Relaxed point defects in Zn2Sn2Sb3As (C2)

Each is one defect in a periodic cell, named by the atoms that it adds and removes. Nearby atoms may have rearranged, and its site needn't be the most stable one. Unless it was free, the lattice is the bulk crystal's, which may come from another functional.

Si in place of one Sb atom (As6Sb17SiSn12Zn12, charge +1), loosely relaxed in r2SCAN+rVV10:
48
Lattice="4.1589 -9.2611 5.5254 4.1589 9.2611 5.5254 -5.4926 0 11.0453" pbc="T T T"
Si 2.023 2.465 3.864
Sb 1.276 -4.58 4.343
Zn -0.959 -0.088 4.787
Sb 4.12 -1.523 5.474
Sb 4.239 4.652 5.639
Zn 2.146 3.133 6.195
Zn 2.127 -3.054 6.273
Sb 0.147 -1.399 6.721
Sn 4.792 0.172 7.619
Sn 4.326 -6.336 7.702
Sn 4.865 6.397 7.732
As 2.778 1.792 8.175
As 2.651 -4.42 8.251
As 2.793 7.951 8.259
Sn 0.626 -5.974 8.893
Sn 0.8 0.202 8.936
Sn 0.814 6.281 8.923
Sb 5.409 -1.518 9.78
Sb -1.45 1.601 9.841
Sb -1.502 -4.449 9.86
Zn 3.418 -3.156 10.21
Zn -3.436 -0.073 10.232
Zn 3.413 3.023 10.217
Sb 1.374 -7.682 11.018
Sb 1.43 -1.627 11.016
Sb 1.412 4.539 11.053
Zn 6.212 -0.069 11.796
Zn -0.602 -3.043 11.908
Zn -0.582 3.022 11.872
Sb 4.265 -4.579 12.239
Sb -2.6 -1.4 12.33
Sb 4.235 1.566 12.261
Sb -2.753 4.26 12.755
Sn 2.057 6.361 13.117
Sn 2.058 -6.012 13.196
Sn 2.092 0.029 13.212
As 0.03 -4.451 13.844
As 0.188 1.725 13.801
As 0.03 7.913 13.775
Sn -2.011 -6.02 14.438
Sn -1.988 0.364 14.416
Sn -1.955 6.315 14.531
Sb 2.766 -1.577 15.45
Zn 0.699 3.118 15.749
Zn 0.628 -3.067 15.754
Sb -1.402 -7.904 16.442
Zn 3.539 0.017 17.381
Sb 1.517 1.633 17.756

Si in place of one Sb atom (As16Sb47SiSn32Zn32, charge -1), relaxed in r2SCAN+rVV10:
128
Lattice="16.5567 0 -5.5172 5.4926 12.3482 -11.0453 -5.4926 12.3482 11.0453" pbc="T T T"
Zn 20.034 12.348 -15.756
Sn 18.685 9.438 -13.145
Sb 16.452 10.884 -12.253
Sb 12.403 10.742 -11.033
Zn 17.255 6.175 -10.247
Zn 10.341 9.283 -10.233
Zn 17.285 12.365 -10.25
Zn 10.339 15.458 -10.228
Zn 17.262 18.519 -10.247
Sb 15.244 7.806 -9.816
Sb 8.346 10.922 -9.778
Sb 15.243 13.965 -9.81
Sn 13.028 6.329 -8.916
Sn 6.125 9.432 -8.932
Sn 12.991 12.522 -8.911
Sn 6.186 15.474 -8.757
As 17.914 4.843 -8.289
As 11.011 7.937 -8.285
As 4.133 11.046 -8.261
As 17.924 11.024 -8.287
As 10.962 14.106 -8.276
As 17.926 17.19 -8.29
Sn 15.93 3.233 -7.598
Sn 9.011 6.336 -7.627
Sn 15.92 9.429 -7.623
Sn 8.845 12.634 -7.58
Sn 15.921 15.598 -7.626
Sb 13.708 4.706 -6.725
Sb 6.796 7.804 -6.738
Sb 13.691 10.883 -6.738
Si 6.794 13.97 -6.733
Sb 13.698 17.054 -6.731
Zn 4.974 12.484 -6.397
Zn 11.661 9.279 -6.323
Zn 11.674 15.438 -6.338
Sb 9.625 10.78 -5.554
Sb 9.66 4.561 -5.514
Sb 2.753 7.653 -5.514
Sb 2.807 13.798 -5.528
Sb 9.62 16.888 -5.517
Zn 7.553 15.282 -4.904
Zn 7.607 3.087 -4.726
Zn 14.526 6.157 -4.694
Zn 7.61 9.282 -4.722
Zn 14.506 12.352 -4.725
Zn 14.515 18.527 -4.723
Zn 7.612 21.607 -4.726
Sb 12.516 1.627 -4.293
Sb 5.594 4.713 -4.296
Sb 12.505 7.801 -4.306
Sb 5.595 10.923 -4.338
Sb 12.488 13.974 -4.303
Sb 5.634 17.02 -4.312
Sb 12.5 20.151 -4.289
Sn 10.291 0.159 -3.401
Sn 3.377 3.238 -3.394
Sn 10.288 6.328 -3.398
Sn 3.395 9.432 -3.411
Sn 10.263 12.499 -3.408
Sn 3.387 15.588 -3.42
Sn 10.271 18.667 -3.415
As 8.268 1.759 -2.765
As 8.27 7.936 -2.773
As 15.172 11.019 -2.769
As 8.257 14.129 -2.814
As 15.174 17.196 -2.761
As 8.265 20.279 -2.763
Sn 6.261 0.165 -2.104
Sn 13.197 3.243 -2.091
Sn 6.276 6.334 -2.104
Sn 13.175 9.415 -2.104
Sn 6.284 12.509 -2.125
Sn 13.172 15.591 -2.109
Sn 6.264 18.669 -2.121
Sb 4.04 1.619 -1.197
Sb 10.963 4.697 -1.214
Sb 4.047 7.788 -1.223
Sb 10.957 10.881 -1.217
Sb 4.063 13.969 -1.225
Sb 10.953 17.054 -1.217
Sb 4.057 20.147 -1.208
Zn 8.948 3.076 -0.798
Zn 2.035 6.16 -0.807
Zn 8.946 9.256 -0.81
Zn 2.05 12.352 -0.813
Zn 8.941 15.42 -0.834
Zn 2.046 18.517 -0.815
Zn 8.943 21.609 -0.808
Sb 6.912 4.557 0.007
Sb 0.004 7.649 0.007
Sb 6.913 10.739 0.002
Sb 0.008 13.822 0.005
Sb 6.919 16.912 0.007
Sb 0.013 19.996 0.007
Sb 0.035 1.488 0.053
Zn 4.863 9.258 0.786
Zn 11.762 12.349 0.801
Zn 4.87 15.432 0.793
Sb 2.802 4.695 1.24
Sb 9.756 7.8 1.223
Sb 2.85 10.888 1.22
Sb 9.754 13.985 1.227
Sb 2.855 17.06 1.221
Sn 7.538 6.329 2.12
Sn 0.634 9.411 2.126
Sn 7.542 12.501 2.122
Sn 0.633 15.592 2.117
As 5.522 7.933 2.749
As -1.339 4.804 2.757
As 12.426 11.02 2.759
As 5.525 14.106 2.757
Sn 3.528 6.321 3.408
Sn 10.428 9.418 3.419
Sn 3.527 12.504 3.415
Sb 1.306 7.782 4.311
Sb 8.215 10.885 4.318
Sb 1.304 13.964 4.305
Zn -0.701 6.139 4.721
Zn 6.21 9.249 4.71
Zn -0.709 12.34 4.709
Zn 6.203 15.428 4.719
Zn -0.702 18.522 4.716
Sb -2.73 7.639 5.527
Sb 4.174 10.733 5.531
Sb -2.74 13.824 5.529
Sb 0.103 10.887 6.746
Sn -2.118 9.413 7.642
Zn -3.462 12.326 10.252
